Relaxed surfaces of MgAl2Ti3O10 (Cm)

Miller indices refer to the conventional cell with roughly a = 9.6 Å, b = 3.6 Å, c = 9.8 Å, beta = 90.5°. A slab's termination, or an adsorbate's site, needn't be the most stable one. Unless it was free, the lattice is the bulk crystal's, which may come from another functional.

A (102) slab (10 Al, 5 Mg, 50 O and 15 Ti atoms), relaxed in r2SCAN with the first 30 atoms held:
80
Lattice="3.6766 0 0 0 21.5575 0 0 0 25.9169" pbc="T T F"
O 0 17.996 11.093
O 1.838 4.474 11.426
O 1.838 8.396 11.357
Al 0 12.319 11.638
O 0 1.797 11.706
Al 0 8.721 11.701
Ti 1.838 6.223 11.754
O 1.838 12.89 11.836
O 0 20.466 11.763
Mg 1.838 2.607 12.01
O 0 6.739 12.033
O 0 10.543 12.026
O 1.838 16.032 12.024
Ti 0 0.302 12.901
O 1.838 18.433 12.85
Ti 0 18.926 12.999
O 1.838 0.684 13.271
O 0 12.641 13.535
O 0 8.719 13.604
Al 1.838 16.564 13.816
O 1.838 3.154 13.941
O 1.838 6.042 13.884
Ti 0 10.468 13.932
Al 1.838 12.966 13.879
O 0 17.135 14.014
Mg 0 6.853 14.188
O 1.838 10.984 14.211
O 1.838 14.788 14.204
O 0 20.277 14.202
O 0 1.121 15.029
O 0 11.709 7.375
O 0 14.776 7.414
Mg 1.838 15.321 7.806
O 1.838 9.656 8.453
Ti 0 13.19 8.454
Ti 0 10.364 8.627
O 1.838 13.576 8.861
O 0 0.391 9.108
O 0 4.034 9.147
O 1.838 16.228 9.529
Al 1.838 4.438 9.586
Al 1.838 8.126 9.567
O 1.838 19.207 9.614
Ti 0 1.979 9.729
O 1.838 6.308 9.713
O 0 8.532 9.673
O 1.838 2.49 9.832
O 0 11.67 9.831
Mg 0 20.072 9.797
O 0 14.146 10.624
Ti 1.838 17.71 10.667
Ti 1.838 14.713 10.824
Ti 1.838 1.649 15.143
Ti 1.838 4.577 15.155
O 0 4.91 15.389
O 1.838 16.876 15.769
O 1.838 12.968 15.899
O 0 10.307 15.966
Al 0 20.855 15.958
O 0 7.389 16.107
Ti 1.838 14.749 16.065
O 1.838 21.383 16.122
Mg 1.838 10.927 16.284
Al 0 17.2 16.273
O 1.838 2.93 16.383
O 0 19.077 16.405
O 0 15.218 16.485
O 1.838 5.392 17.083
Ti 0 8.677 17.321
Ti 0 5.807 17.457
O 1.838 9.299 17.589
O 0 21.233 17.795
Al 1.838 0.023 18.097
O 0 17.421 18.118
Al 1.838 3.237 18.17
O 0 3.995 18.32
Ti 0 19.152 18.291
O 0 7.212 18.548
O 1.838 1.62 18.729
O 1.838 19.762 18.752

A (010) slab (12 Al, 6 Mg, 60 O and 18 Ti atoms), relaxed in r2SCAN with the first 32 atoms held:
96
Lattice="9.5427 0 0 -0.0947 9.841 0 0 0 23.8915" pbc="T T F"
O 2.037 0.034 11.027
O 9.036 1.403 11.027
Ti 1.252 1.779 11.027
O 6.533 1.934 11.027
Ti 8.23 3.206 11.027
O 2.952 3.299 11.027
O 0.439 3.659 11.027
O 7.1 4.926 11.027
Al 1.73 5.011 11.027
O 0.327 6.167 11.027
O 2.883 6.552 11.027
Al 8.1 6.71 11.027
Ti 1.131 7.897 11.027
O 6.488 7.909 11.027
O 8.967 8.404 11.027
Mg 7.573 9.775 11.027
O 6.808 0.034 12.865
O 4.265 1.403 12.865
Ti 6.023 1.779 12.865
O 1.761 1.934 12.865
Ti 3.458 3.206 12.865
O 7.723 3.299 12.865
O 5.21 3.659 12.865
O 2.328 4.926 12.865
Al 6.501 5.011 12.865
O 5.098 6.167 12.865
O 7.654 6.552 12.865
Al 3.329 6.71 12.865
O 1.717 7.909 12.865
Ti 5.902 7.897 12.865
O 4.196 8.404 12.865
Mg 2.802 9.775 12.865
O 0.401 3.633 7.032
O 9.083 8.356 7.122
O 2.009 0.039 7.212
O 9.124 1.386 7.233
O 6.69 1.963 7.293
O 2.793 3.349 7.349
O 0.315 6.166 7.336
Ti 1.324 1.791 7.376
Ti 8.112 3.245 7.383
O 7.352 4.963 7.357
O 2.695 6.527 7.351
Ti 1.301 7.907 7.4
O 6.661 7.897 7.392
Mg 7.693 9.745 7.398
Al 1.636 4.951 7.53
Al 8.151 6.751 7.531
O 4.28 1.431 9.07
Ti 6.078 1.802 9.073
Ti 3.476 3.194 9.079
O 5.254 3.669 9.106
O 5.115 6.168 9.139
Ti 5.929 7.928 9.092
O 4.167 8.38 9.087
Mg 2.834 9.806 9.146
O 6.836 0.046 9.175
O 1.725 1.885 9.159
O 7.795 3.25 9.179
O 2.295 4.931 9.242
Al 6.504 5.035 9.191
Al 3.365 6.684 9.169
O 1.65 7.999 9.175
O 7.682 6.551 9.257
O 7.066 4.931 14.649
O 2.91 6.551 14.634
O 2.065 0.046 14.716
O 6.497 1.885 14.733
O 3.023 3.25 14.713
Al 1.732 5.035 14.701
Al 8.137 6.684 14.722
O 6.422 7.999 14.717
Mg 7.605 9.806 14.746
O 9.052 1.431 14.821
Ti 1.306 1.802 14.819
Ti 8.247 3.194 14.812
O 0.483 3.669 14.785
O 0.343 6.168 14.752
Ti 1.157 7.928 14.8
O 8.939 8.38 14.805
Al 6.407 4.951 16.362
Al 3.379 6.751 16.36
Ti 6.096 1.791 16.516
Ti 3.341 3.245 16.509
O 7.564 3.349 16.543
O 2.581 4.963 16.535
O 7.466 6.527 16.54
O 1.89 7.897 16.5
Ti 6.072 7.907 16.492
Mg 2.921 9.745 16.494
O 1.919 1.963 16.599
O 5.086 6.166 16.556
O 6.78 0.039 16.679
O 4.353 1.386 16.659
O 4.311 8.356 16.769
O 5.173 3.633 16.859

A (110) slab (6 Al, 3 Mg, 30 O and 9 Ti atoms), relaxed in r2SCAN with the first 16 atoms held:
48
Lattice="5.1132 0 0 -0.0884 9.8411 0 0 0 23.7098" pbc="T T F"
O 0.983 1.926 10.781
O 0.941 7.901 10.786
O 1.512 4.917 10.995
Mg 1.954 9.766 11.182
Ti 2.566 3.196 11.395
Al 2.446 6.7 11.361
O 3.319 1.391 11.679
O 3.255 8.392 11.678
O 4.201 3.647 12.027
O 4.096 6.154 11.995
Ti 4.96 1.766 12.313
Ti 4.846 7.884 12.29
Al 0.292 4.997 12.495
O 0.579 0.02 12.589
O 1.433 3.283 12.929
O 1.368 6.536 12.915
O 2.513 2.006 7.354
O 2.443 7.875 7.405
O 3.121 4.978 7.661
Mg 3.358 9.812 7.768
O 4.822 1.412 7.978
Ti 3.813 3.279 7.991
Al 3.791 6.767 8.135
O 4.697 8.436 8.144
O 0.491 3.662 8.547
O 0.365 6.209 8.526
Ti 1.256 1.822 8.737
Ti 1.208 7.968 8.76
Al 1.604 5.039 9.064
O 1.987 0.042 9.154
O 2.854 3.276 9.538
O 2.712 6.55 9.561
O 4.738 1.841 14.24
O 4.705 7.971 14.229
O 0.171 4.906 14.378
Mg 0.695 9.766 14.647
Al 1.126 6.682 14.814
Ti 1.193 3.153 14.915
O 2.011 1.41 15.169
O 1.931 8.339 15.211
O 2.729 6.136 15.466
Ti 3.746 1.769 15.741
O 2.768 3.654 15.667
Al 4.072 4.96 15.729
Ti 3.642 7.878 15.694
O 4.256 0.021 16.134
O 5.036 3.257 16.321
O 4.965 6.516 16.284

A (101) slab (6 Al, 3 Mg, 30 O and 9 Ti atoms), relaxed in r2SCAN with the first 18 atoms held:
48
Lattice="3.6766 0 0 0 13.7741 0 0 0 25.0433" pbc="T T F"
O 1.838 1.095 10.759
O 0 13.083 10.875
Al 0 1.294 11.188
O 1.838 9.079 11.552
O 0 6.806 11.941
O 0 2.92 12.072
Ti 1.838 7.226 12.238
Al 0 4.727 12.266
O 1.838 11.837 12.412
O 1.838 5.207 12.634
O 0 0.691 12.993
Mg 0 12.51 12.956
Ti 1.838 10.041 13.072
O 0 10.286 13.544
O 1.838 8.128 13.807
Ti 0 2.246 13.857
O 0 4.433 14.168
O 1.838 2.648 14.284
O 0 11.906 7.252
Al 1.838 12.077 7.669
O 0 5.67 8.09
O 1.838 3.36 8.421
O 1.838 13.632 8.589
Ti 0 3.995 8.807
Al 1.838 1.599 9.025
O 0 8.512 9.131
O 0 1.909 9.293
O 1.838 11.232 9.35
Ti 0 6.752 9.587
Mg 1.838 9.224 9.551
O 1.838 6.887 10.15
O 0 4.757 10.397
Ti 1.838 12.73 10.361
Al 1.838 4.588 14.612
O 0 12.411 14.976
O 1.838 10.11 15.394
Al 1.838 8.155 15.574
O 0 1.409 15.75
O 1.838 6.29 15.698
Ti 0 10.559 15.748
O 0 8.526 16.026
Mg 1.838 1.892 16.22
O 1.838 3.885 16.47
Ti 0 13.284 16.538
O 1.838 13.757 17.003
O 0 11.513 17.247
Ti 1.838 5.421 17.322
O 0 5.598 17.909

A (101) slab (24 Al, 12 Mg, 120 O and 36 Ti atoms), relaxed in r2SCAN with the first 68 atoms held:
192
Lattice="13.7741 0 0 0 14.7065 0 0 0 24.9268" pbc="T T F"
Al 4.633 1.838 10.759
Al 4.633 5.515 10.759
Al 4.633 9.192 10.759
Al 4.633 12.868 10.759
O 12.417 0 11.123
O 12.417 3.677 11.123
O 12.417 7.353 11.123
O 12.417 11.03 11.123
O 10.145 1.838 11.512
O 10.145 5.515 11.512
O 10.145 9.192 11.512
O 10.145 12.868 11.512
O 6.258 1.838 11.643
O 6.258 5.515 11.643
O 6.258 9.192 11.643
O 6.258 12.868 11.643
Ti 10.565 0 11.809
Al 8.066 1.838 11.837
Ti 10.565 3.677 11.809
Al 8.066 5.515 11.837
Ti 10.565 7.353 11.809
Al 8.066 9.192 11.837
Ti 10.565 11.03 11.809
Al 8.066 12.868 11.837
O 1.401 0 11.983
O 1.401 3.677 11.983
O 1.401 7.353 11.983
O 1.401 11.03 11.983
O 8.545 0 12.205
O 8.545 3.677 12.205
O 8.545 7.353 12.205
O 8.545 11.03 12.205
Mg 2.074 1.838 12.527
Mg 2.074 5.515 12.527
Mg 2.074 9.192 12.527
Mg 2.074 12.868 12.527
Ti 13.379 0 12.643
O 4.029 1.838 12.563
Ti 13.379 3.677 12.643
O 4.029 5.515 12.563
Ti 13.379 7.353 12.643
O 4.029 9.192 12.563
Ti 13.379 11.03 12.643
O 4.029 12.868 12.563
O 13.625 1.838 13.115
O 13.625 5.515 13.115
O 13.625 9.192 13.115
O 13.625 12.868 13.115
O 11.467 0 13.377
Ti 5.585 1.838 13.428
O 11.467 3.677 13.377
Ti 5.585 5.515 13.428
O 11.467 7.353 13.377
Ti 5.585 9.192 13.428
O 11.467 11.03 13.377
Ti 5.585 12.868 13.428
O 7.772 1.838 13.739
O 7.772 5.515 13.739
O 7.772 9.192 13.739
O 7.772 12.868 13.739
O 5.986 0 13.855
O 5.986 3.677 13.855
O 5.986 7.353 13.855
O 5.986 11.03 13.855
Al 7.971 0 14.168
Al 7.971 3.677 14.168
Al 7.971 7.353 14.168
Al 7.971 11.03 14.168
O 9.017 1.789 7.673
O 8.992 5.512 7.66
O 9.014 9.24 7.67
O 9.037 12.871 7.669
O 6.676 11.074 7.984
O 6.677 14.665 7.981
O 3.338 3.649 8.096
O 6.734 3.627 8.062
O 3.334 7.375 8.1
O 6.733 7.399 8.065
O 3.2 11.42 8.233
O 3.201 14.32 8.235
Ti 7.338 1.804 8.389
Ti 7.321 5.515 8.412
Ti 7.338 9.226 8.389
Ti 7.359 12.868 8.377
Al 2.095 12.865 8.463
O 11.869 1.776 8.707
Al 4.987 3.663 8.687
O 11.812 5.509 8.663
Al 4.984 7.366 8.688
O 11.868 9.253 8.708
Al 4.928 11.078 8.678
O 11.862 12.873 8.679
Al 4.933 14.658 8.679
O 5.242 1.758 8.915
O 5.331 5.513 8.914
O 5.239 9.271 8.913
O 0.679 3.662 8.987
O 0.677 7.354 8.984
O 0.874 11.494 9.006
O 5.329 12.869 9.035
O 0.876 14.244 9.001
Mg 12.551 3.676 9.092
Ti 10.083 5.517 9.142
Mg 12.547 7.352 9.098
Mg 12.644 11.078 9.107
Mg 12.649 14.659 9.1
Ti 10.109 1.82 9.16
Ti 10.107 9.21 9.16
Ti 10.102 12.866 9.168
Ti 2.29 3.749 9.549
Ti 2.285 7.278 9.553
O 10.235 3.656 9.723
O 10.233 7.368 9.703
O 10.223 11.048 9.746
O 10.224 14.695 9.766
Ti 2.291 0.123 10.018
O 8.104 1.8 9.98
O 8.112 5.508 9.984
O 8.103 9.231 9.976
Ti 2.283 10.907 10.033
O 8.113 12.876 9.977
O 2.627 1.87 10.32
O 2.715 5.511 10.266
O 2.623 9.16 10.313
O 2.663 12.872 10.369
O 4.372 0.012 10.479
O 4.561 3.655 10.456
O 4.559 7.372 10.455
O 4.366 11.02 10.478
O 2.055 1.823 14.561
O 2.018 5.521 14.559
O 1.999 9.223 14.551
O 2.009 12.872 14.553
O 13.45 0.045 14.994
O 13.447 3.627 15.012
Al 11.506 0.045 15.119
Al 11.505 3.636 15.115
O 13.438 7.301 15.068
O 9.583 7.472 15.078
O 9.586 10.917 15.076
O 13.438 11.087 15.052
O 9.563 0.034 15.183
Ti 0.307 1.84 15.23
O 9.559 3.638 15.186
Ti 0.227 5.504 15.245
Al 11.456 7.457 15.242
Al 11.456 10.923 15.247
Ti 0.129 9.189 15.307
Ti 0.223 12.88 15.267
O 4.753 1.833 15.362
O 4.754 5.514 15.389
O 4.784 9.197 15.407
O 4.753 12.868 15.363
O 11.927 9.193 15.473
O 11.692 1.838 15.622
O 11.763 5.387 15.57
O 11.772 12.999 15.573
Mg 5.237 3.677 15.787
Mg 5.341 7.352 15.819
Mg 5.346 11.034 15.822
Mg 5.242 14.702 15.789
Ti 2.902 5.541 16.139
O 7.344 7.254 16.099
Ti 2.875 9.199 16.103
O 7.346 11.137 16.094
Ti 2.91 12.851 16.138
O 7.207 0.042 16.165
Ti 2.931 1.837 16.179
O 7.203 3.627 16.174
O 3.357 3.651 16.643
O 3.325 7.343 16.592
O 3.338 11.06 16.606
O 3.368 0.004 16.652
Ti 8.799 0.018 16.847
O 1.111 1.83 16.811
Ti 8.796 3.659 16.849
O 1.09 5.467 16.799
Ti 8.991 7.482 16.824
O 1.101 9.194 16.808
Ti 8.993 10.904 16.824
O 1.091 12.912 16.806
O 10.981 7.155 17.139
O 10.984 11.231 17.137
Al 10.974 5.414 17.164
Al 10.975 12.971 17.166
Al 11.017 1.84 17.272
O 11.16 0.057 17.423
O 11.156 3.621 17.428
O 9.221 1.836 17.499
O 9.18 5.385 17.452
O 8.902 9.196 17.476
O 9.184 13 17.455
